Relaxed structures: amorphous W50Y50

A learned potential made each cell by melting and quenching, and DFT then relaxed it at 0 K.

A cell of the glass, with its volume free (W50Y50), relaxed in r2SCAN:
100
Lattice="13.4314 0 0 0 13.4314 0 0 0 13.4314" pbc="T T T"
Y 3.927 0.214 0.036
Y 5.643 10.695 0.008
Y 3.894 7.241 0.14
Y 1.278 11.332 0.206
Y 9.481 0.24 0.618
W 5.628 4.697 0.653
W 0.923 8.264 0.738
W 6.209 2.228 1.049
Y 11.032 3.637 0.958
W 9.96 6.675 1.106
Y 1.029 5.109 1.172
Y 11.509 9.536 1.252
W 8.072 4.732 1.374
W 3.678 2.656 1.785
Y 8.368 10.059 2.276
W 8.483 2.27 2.446
Y 3.561 9.887 2.418
W 3.71 5.225 2.523
Y 12.555 12.599 2.612
Y 6.652 13.128 2.749
Y 0.435 2.353 2.838
Y 12.368 6.842 2.949
W 2.233 7.313 2.973
W 0.71 9.37 3.012
Y 6.199 7.204 3.054
Y 2.932 13.338 3.063
W 10.756 1.595 3.365
W 9.528 7.555 3.448
W 9.632 12.918 3.502
Y 6.107 3.854 3.719
W 3.024 3.231 4.125
Y 9.536 4.664 4.074
Y 11.341 9.784 4.751
Y 1.026 5.306 4.919
W 4.152 5.952 5.04
Y 1.45 11.1 5.216
W 2.91 8.11 5.359
Y 5.071 10.695 5.396
Y 4.808 1.354 5.478
Y 8.387 11.44 5.538
Y 8.637 1.58 5.63
W 11.229 6.733 5.565
Y 1.369 1.267 5.737
Y 11.894 3.291 5.972
Y 8.309 7.925 5.974
Y 11.592 13.059 6.106
W 0.347 8.211 6.232
W 3.526 4.027 6.658
Y 6.57 4.134 7.071
W 3.488 12.763 7.074
W 2.236 6.494 7.437
W 12.864 5.94 7.533
Y 5.176 7.145 7.608
W 11.296 8.167 7.635
W 12.977 10.383 7.559
W 1.104 3.699 7.684
Y 9.814 5.239 7.842
W 10.223 10.474 7.751
Y 6.338 0.092 7.908
Y 2.782 9.718 7.999
W 1.171 12.523 8
W 10.613 1.987 8.249
W 13.141 1.427 8.334
W 2.78 1.423 8.415
Y 6.866 10.437 8.472
W 5.189 2.498 9.156
W 12.071 3.922 9.218
W 3.478 4.321 9.247
W 0.421 8.223 9.222
W 12.166 12.511 9.21
Y 9.381 12.875 9.223
Y 8.796 7.89 9.576
Y 8.177 2.647 9.781
W 0.964 5.436 9.756
W 11.378 9.813 9.876
W 3.118 6.845 9.987
Y 3.874 12.238 10.081
W 11.886 6.82 10.165
W 0.641 10.892 10.152
W 0.96 2.791 10.322
W 0.971 0.09 10.578
Y 6.166 5.206 10.71
Y 5.623 8.553 10.746
W 3.206 1.583 10.956
Y 11.359 1.648 11.152
Y 2.707 9.411 11.51
Y 9.823 5.088 11.567
Y 6.79 0.159 11.661
Y 8.735 10.623 11.672
W 5.507 2.62 11.873
W 12.975 4.472 11.88
W 1.039 6.837 11.924
W 13.042 9.073 11.882
W 10.514 8.336 12.07
Y 2.971 4.318 12.246
Y 11.884 11.889 12.174
W 7.896 3.097 12.828
Y 0.736 1.596 13.201
W 12.071 6.62 13.162
Y 7.53 7.482 13.289

A cell of the glass, with its volume free (W50Y50), relaxed in r2SCAN:
100
Lattice="13.3869 0 0 0 13.3869 0 0 0 13.3869" pbc="T T T"
Y 6.044 6.936 0.178
Y 12.038 0.609 0.537
W 9.213 8.556 0.505
W 10.617 11.153 0.466
Y 6.877 3.486 0.594
W 12.224 8.742 0.678
W 0.587 2.998 1.151
Y 5.055 9.783 1.237
Y 5.325 0.332 1.321
W 8.491 5.8 1.346
Y 2.049 8.013 1.56
W 13.177 5.849 1.893
Y 10.955 3.686 2.061
Y 3.053 4.771 2.063
Y 0.139 11.155 2.201
Y 8.003 11.504 2.16
W 10.551 6.931 2.394
W 10.572 9.716 2.668
Y 7.764 8.235 3.04
Y 2.449 1.494 3.054
Y 5.811 5.802 3.276
W 12.774 8.205 3.351
W 11.117 12.332 3.429
Y 9.344 1.283 3.527
W 12.656 1.422 3.532
Y 3.448 11.509 3.646
W 0.513 3.781 3.686
W 6.082 10.334 4.138
W 1.296 6.53 4.249
Y 5.71 2.695 4.311
Y 8.799 5.01 4.361
W 11.947 5.662 4.353
Y 4.086 8.19 4.656
Y 6.544 13.155 4.677
W 10.377 7.947 4.837
W 1.274 9.37 4.776
W 11.924 10.349 5.033
W 11.599 3.123 5.182
Y 0.676 12.372 5.235
Y 8.903 10.94 5.311
Y 3.261 4.705 5.454
Y 7.429 8.025 6.148
Y 1.162 1.958 6.188
W 0.313 4.919 6.237
W 12.82 7.715 6.177
Y 11.241 0.276 6.276
W 5.765 10.62 6.544
Y 3.869 -0.001 6.604
W 2.945 10.26 6.727
Y 8.959 2.597 6.846
W 1.955 7.477 6.862
Y 6.283 5.147 6.964
Y 10.715 5.663 7.087
W 10.35 8.982 7.105
W 0.126 10.058 7.225
Y 7.55 13.077 7.931
Y 5.551 2.408 7.989
Y 4.8 8.023 8.116
W 1.626 11.905 8.236
W 7.829 10.113 8.26
Y 2.658 4.028 8.472
Y 10.713 11.359 8.534
Y 12.429 3.029 8.641
W 0.346 6.177 8.563
W 12.137 8.176 8.764
Y 8.603 7.068 9.038
W 1.981 9.066 8.985
Y 4.718 11.284 9.075
W 9.797 0.582 9.709
Y 2.851 0.867 9.865
W 2.941 6.671 9.923
Y 8.563 3.448 10.046
W 13.004 10.462 9.97
Y 13.027 -0.001 10.093
Y 11.318 5.582 10.449
W 8.172 11.513 10.433
Y 5.597 5.211 10.602
W 1.184 4.829 10.744
W 1.976 11.038 10.789
Y 6.334 1.001 10.964
Y 6.779 8.807 11.049
Y 10.435 9.066 11.248
W 11.015 1.937 11.336
W 3.518 8.798 11.525
W 10.578 12.247 11.498
Y 0.462 7.891 11.563
W 0.465 2.477 11.657
Y 5.018 11.569 12.134
W 8.699 6.186 12.234
W 3.332 6.36 12.447
Y 3.413 3.112 12.498
W 12.963 10.859 12.542
W 9.72 3.838 12.696
W 12.313 4.099 12.782
W 8.213 10.808 12.809
Y 1.985 13.357 13.08
Y 8.776 0.579 13.213
W 1.189 5.269 13.19
W 2.186 10.321 13.177
W 11.101 6.404 13.326

A cell of the glass, with its volume free (W50Y50), relaxed in r2SCAN:
100
Lattice="13.398 0 0 0 13.398 0 0 0 13.398" pbc="T T T"
W 12.094 2.632 0.043
Y 9.05 3.325 0.234
W 11.906 5.23 0.306
W 0.087 10.153 0.504
W 6.086 2.37 0.723
W 12.159 7.835 0.75
Y 5.975 8.383 0.994
Y 7.412 13.074 1.418
Y 1.134 5.967 1.59
W 1.12 12.383 1.635
Y 6.941 5.206 1.765
Y 10.921 10.623 1.805
Y 1.151 2.33 1.915
Y 11.79 0.323 1.962
Y 3.994 0.394 1.991
Y 3.711 10.671 2.04
Y 4.061 4.033 2.448
W 11.968 3.679 2.502
W 10.028 5.412 2.596
Y 9.041 8.227 2.76
Y 9.36 2.294 3.032
W 6.621 10.618 3.155
Y 3.648 7.438 3.4
Y 0.664 9.873 3.462
Y 12.26 7.045 3.638
Y 6.259 1.913 3.919
W 0.731 13.383 4.081
Y 8.773 12.353 4.226
W 2.823 11.869 4.386
W 12.14 1.856 4.504
W 5.535 12.449 4.541
Y 0.922 3.928 4.728
Y 6.761 7.875 4.825
W 4.723 10.015 4.788
W 10.935 4.445 4.876
Y 7.869 4.862 4.968
W 1.373 6.778 5.233
W 9.96 9.518 5.16
Y 11.693 11.981 5.374
Y 3.231 1.305 5.492
W 10.185 7.057 5.673
W 2.479 9.291 5.951
Y 4.07 5.426 6.133
Y 9.226 2.016 6.212
W 1.128 11.696 6.337
Y 12.837 8.9 6.444
Y 7.383 10.721 6.594
W 12.781 5.788 6.692
W 11.976 3.206 6.859
Y 0.074 0.878 7.122
W 9.865 4.928 7.44
Y 4.005 11.982 7.415
W 1.932 7.261 7.631
W 10.375 9.706 7.728
Y 8.033 7.488 7.834
Y 6.696 0.337 8.009
Y 4.692 8.686 8.005
Y 1.429 3.908 8.165
Y 6.836 4.39 8.154
Y 10.084 12.79 8.266
W 11.084 7.054 8.363
W 1.652 10.101 8.374
W 12.701 11.356 8.485
Y 4.305 2.29 9.15
W 11.798 4.344 9.199
W 0.251 6.411 9.391
W 8.483 10.276 9.419
Y 3.832 5.883 9.617
W 12.578 8.839 9.627
Y 8.946 2.335 9.72
Y 1.727 13.175 9.692
W 6.035 10.94 9.82
W 9.203 5.49 10.006
W 2.1 8.308 10.229
Y 12.318 1.353 10.398
W 9.821 8.291 10.352
W 4.757 13.106 10.403
W 3.329 10.786 10.455
W 10.84 11.149 10.55
W 7.787 12.561 10.765
Y 6.926 7.522 10.895
W 0.612 10.415 11.101
W 11.693 6.467 11.224
W 4.66 8.783 11.203
W 10.776 3.921 11.476
Y 6.571 4.082 11.638
Y 0.727 4.214 11.675
W 6.471 1.028 11.918
W 0.392 7.5 12.173
W 11.513 9.292 12.152
Y 3.455 1.917 12.379
Y 9.908 0.279 12.466
W 12.551 12.085 12.49
Y 8.556 10.218 12.575
W 2.132 12.128 12.618
Y 5.342 11.544 12.767
Y 3.877 5.928 12.886
W 0.54 0.739 13.021
Y 9.319 6.739 13.07
Y 2.613 8.969 13.227

A cell of the glass, with its volume free (W50Y50), relaxed in r2SCAN:
100
Lattice="13.4267 0 0 0 13.4267 0 0 0 13.4267" pbc="T T T"
W 3.902 4.713 0.467
Y 6.642 6.101 0.454
W 6.418 3 0.59
W 3.934 7.364 0.619
Y 12.61 2.12 0.722
Y 9.376 3.369 0.673
W 8.722 8.657 0.786
Y 2.702 10.019 0.928
Y 11.855 8.151 1.002
W 5.925 9.111 1.076
Y 1.88 13.195 1.144
Y 0.963 5.822 1.283
W 10.464 10.921 1.399
Y 5.573 0.098 1.598
W 11.5 4.971 1.785
W 0.039 10.733 1.769
W 8.951 13.375 1.837
W 9.43 6.488 2.192
Y 1.971 2.941 2.349
W 7.74 10.758 2.304
W 12.085 12.785 2.394
W 4.927 3.109 2.633
W 7.545 2.032 2.798
W 3.559 5.58 2.89
W 10.825 1.576 3.038
W 4.616 7.849 3.25
W 7.236 8.089 3.171
W 9.777 8.991 3.365
Y 4.87 10.806 3.539
Y 1.56 8.43 3.571
W 12.702 3.52 3.67
W 12.142 10.066 3.758
W 1.158 11.706 3.837
W 0.128 0.906 3.878
Y 6.506 5.237 3.932
W 9.874 11.723 3.935
W 7.381 12.85 3.894
Y 11.836 6.78 4.244
Y 3.449 0.593 4.346
Y 9.786 4.121 4.288
W 1.258 5.305 4.421
W 9.05 1.08 4.843
W 3.705 3.702 4.905
W 8.795 7.288 5.093
W 11.96 12.551 5.338
W 3.421 6.487 5.391
Y 7.695 10.152 5.418
W 1.24 2.642 5.499
Y 6.318 2.318 5.666
W 0.124 10.502 5.914
Y 3.087 10.056 6.143
Y 5.947 7.636 6.154
W 13.101 4.551 6.298
Y 11.542 1.952 6.415
W 9.548 12.587 6.417
Y 10.794 9.675 6.484
Y 6.17 12.619 6.792
Y 1.028 13.258 6.79
Y 0.398 7.451 6.892
W 2.194 4.793 7.097
Y 8.157 4.726 7.222
W 4.931 4.78 7.168
Y 3.658 1.94 7.512
Y 8.535 1.353 8.344
Y 8.753 7.999 8.487
Y 11.347 5.396 8.603
Y 3.314 7.378 8.611
Y 5.774 9.903 8.596
Y 11.904 12.262 8.639
Y 0.713 2.729 8.832
W 5.972 3.174 8.998
Y 0.99 10.015 9.042
Y 3.368 12.29 9.115
W 1.063 5.547 9.294
W 5.728 0.599 9.389
W 3.489 4.417 9.566
Y 6.171 6.144 9.776
Y 8.801 11.554 9.864
Y 11.571 8.703 10.066
Y 11.238 1.928 10.277
W 3.836 1.777 10.6
Y 8.435 3.926 10.779
W 5.937 11.813 10.83
Y 1.048 0.307 11.076
Y 3.82 9.476 11.408
W 3.685 6.122 11.638
Y 7.07 8.904 11.619
W 5.192 3.875 11.688
Y 0.986 7.491 11.685
Y 12.187 4.718 11.924
Y 7.098 0.916 12.026
Y 1.805 3.608 11.972
W 4 13.011 12.04
Y 13.068 10.913 12.247
Y 9.709 6.705 12.261
W 10.031 9.955 12.425
Y 10.541 13.194 12.718
W 8.023 11.437 13.148
W 4.073 2.027 13.309
W 5.388 11.234 13.278

A cell of the glass, with its volume free (W50Y50), relaxed in r2SCAN:
100
Lattice="13.2924 0 0 0 13.2924 0 0 0 13.2924" pbc="T T T"
W 6.015 6.047 0.127
W 9.959 1.988 0.256
W 12.717 2.579 0.343
W 7.194 11.385 0.253
Y 0.47 5.804 0.546
W 3.622 4.805 0.932
W 3.935 7.515 0.888
W 4.131 10 0.854
Y 10.649 4.836 1.04
Y 3.863 1.575 1.315
Y 1.321 8.776 1.377
Y 11.934 12.941 1.432
W 9.737 10.814 1.696
W 6.021 3.734 1.807
Y 10.471 7.887 1.825
Y 6.934 8.723 1.896
W 1.61 3.402 2.189
W 7.904 5.774 2.314
Y 8.557 0.163 2.401
W 8.465 3.109 2.476
Y 2.284 11.961 2.516
Y 5.537 11.776 2.82
W 10.964 2.232 2.866
W 5.189 6.144 2.902
W 2.42 6.163 3.046
W 0.342 1.378 3.057
W 12.674 4.216 3.111
W 12.999 6.806 3.425
Y 12.454 10.034 3.372
W 3.928 3.72 3.62
Y 3.939 8.941 3.694
Y 5.894 1.434 3.926
W 8.265 10.834 3.904
W 2.651 1.46 4.18
Y 9.98 4.994 4.368
W 7.034 7.119 4.382
Y 10.858 12.703 4.565
W 1.441 7.638 4.888
Y 9.681 8.538 4.937
W 8.99 1.901 5
Y 6.82 4.238 5.066
Y 1.456 4.191 5.35
Y 1.255 12.222 5.404
W 7.676 12.791 5.382
Y 11.973 2.321 5.844
Y 4.177 6.215 5.792
Y 6.495 9.666 6.086
Y 12.273 6.059 6.169
Y 4.479 12.536 6.346
Y 12.641 9.246 6.504
Y 4.208 2.548 6.578
W 9.188 11.129 6.763
Y 2.617 9.33 6.971
W 7.2 1.402 7.131
W 9.685 0.585 7.321
Y 8.114 6.719 7.253
Y 12.125 12.205 7.49
Y 1.167 1.251 7.793
Y 9.604 3.528 7.863
W 10.001 9.02 7.995
W 7.369 12.241 8.21
Y 1.377 6.589 8.57
W 1.528 11.5 8.648
Y 5.198 7.385 8.67
W 12.903 3.697 8.771
W 7.715 9.742 8.979
W 11.529 1.457 9.163
Y 6.245 3.861 9.159
Y 11.318 6.393 9.184
Y 4.708 10.702 9.285
Y 5.419 0.694 9.527
Y 2.771 3.6 9.537
Y 12.646 9.365 9.721
Y 10.156 11.693 9.895
W 2.523 0.031 10.086
W 13.279 12.568 10.33
Y 8.652 1.309 10.355
Y 7.849 6.099 10.569
W 9.509 8.681 10.554
W 0.377 2.087 10.914
W 0.269 4.815 11.025
W 7.45 11.555 11.045
Y 10.723 3.804 11.26
W 0.216 7.363 11.402
Y 2.202 9.812 11.409
Y 3.265 6.302 11.496
W 3.551 1.716 11.623
W 11.56 0.618 11.832
Y 6.057 8.848 11.922
W 11.021 7.224 12.016
W 5.15 3.707 12.358
Y 4.55 12.231 12.4
W 1.969 3.358 12.635
Y 11.887 10.312 12.755
W 9.476 12.617 12.833
W 8.918 9.552 12.866
Y 1.304 13.289 13.021
W 7.93 4.056 13.149
W 8.572 6.821 13.083
Y 6.858 1.236 13.168

A cell of the glass, with its volume free (W50Y50), relaxed in r2SCAN:
100
Lattice="13.3805 0 0 0 13.3805 0 0 0 13.3805" pbc="T T T"
W 10.151 7.166 0.017
W 6.151 9.589 0.132
W 11.668 2.769 0.224
W 2.774 4.217 0.231
W 8.913 4.497 0.269
Y 0.763 11.562 0.256
W 12.744 7.464 0.387
W 11.08 10.072 0.498
W 6.224 4.699 0.603
Y 4.712 12.426 0.599
W 9.314 1.556 0.974
W 0.313 4.747 1.025
W 8.502 9.011 1.329
Y 1.189 1.554 1.392
Y 11.711 0.023 1.541
Y 2.212 7.096 1.504
Y 4.653 2.125 1.699
W 11.183 5.358 1.657
Y 3.749 10.071 2.235
W 7.23 0.251 2.254
Y 5.73 7.687 2.313
W 7.535 3.067 2.395
W 10.779 8.193 2.409
W 6.706 10.879 2.435
W 12.569 3.225 2.73
W 10.07 3.33 2.801
Y 8.483 6.112 2.815
Y 0.066 9.581 2.842
Y 9.647 11.335 2.931
W 12.858 6.71 3.141
Y 4.962 4.803 3.431
W 4.951 12.841 3.562
Y 1.461 4.648 4.171
Y 2.132 12.03 4.161
Y 9.406 0.991 4.316
W 6.189 1.712 4.33
Y 2.732 1.777 4.336
Y 8.009 9.124 4.64
Y 2.802 7.839 4.785
Y 12.339 12.096 4.757
W 7.111 12.324 4.899
Y 11.216 5.104 5.269
Y 11.268 8.725 5.438
Y 12.892 1.862 5.481
Y 4.918 10.361 5.486
Y 8.133 3.756 5.564
W 0.128 6.998 5.644
W 4.411 0.064 6.079
Y 6.118 6.742 6.142
Y 4.782 3.425 6.507
W 7.162 1.139 6.675
Y 0.893 9.856 6.725
W 1.819 0.154 6.824
Y 9.595 11.959 6.765
W 1.932 2.787 7.024
Y 2.177 5.762 7.32
W 6.301 12.39 7.53
W 12.816 12.607 7.593
W 12.956 4.113 7.69
Y 10.379 1.88 7.891
W 12.501 6.764 7.993
Y 9.503 7.228 8.059
Y 7.185 9.641 8.221
Y 3.503 11.352 8.309
Y 7.433 4.624 8.627
Y 4.23 1.219 8.849
Y 4.411 7.983 8.863
Y 11.616 9.983 9.003
W 10.822 4.768 9.209
Y 0.727 1.663 9.269
Y 7.455 1.708 9.688
W 11.55 13.192 9.733
Y 8.741 12.163 9.803
Y 1.242 8.059 9.947
W 0.128 4.989 10.002
Y 3.203 4.42 10.082
W 6.967 6.919 10.302
Y 0.848 11.81 10.258
W 11.825 2.72 10.568
W 11.781 7.15 10.597
Y 5.608 11.99 10.756
W 9.282 5.977 11.037
W 6.064 9.062 11.087
W 9.472 3.32 11.446
Y 9.216 9.143 11.385
W 6.809 4.537 11.499
W 10.215 0.821 11.878
W 11.383 11.81 11.927
Y 2.797 0.88 11.982
W 12.605 9.319 11.995
W 0.748 3.247 12.071
Y 3.18 9.687 12.138
W 13.01 0.806 12.166
W 4.671 3.261 12.219
W 11.684 5.043 12.204
W 1.07 6.025 12.239
Y 4.493 6.619 12.327
Y 6.969 1.632 12.779
W 7.484 7.049 13.051
Y 8.407 11.959 13.298
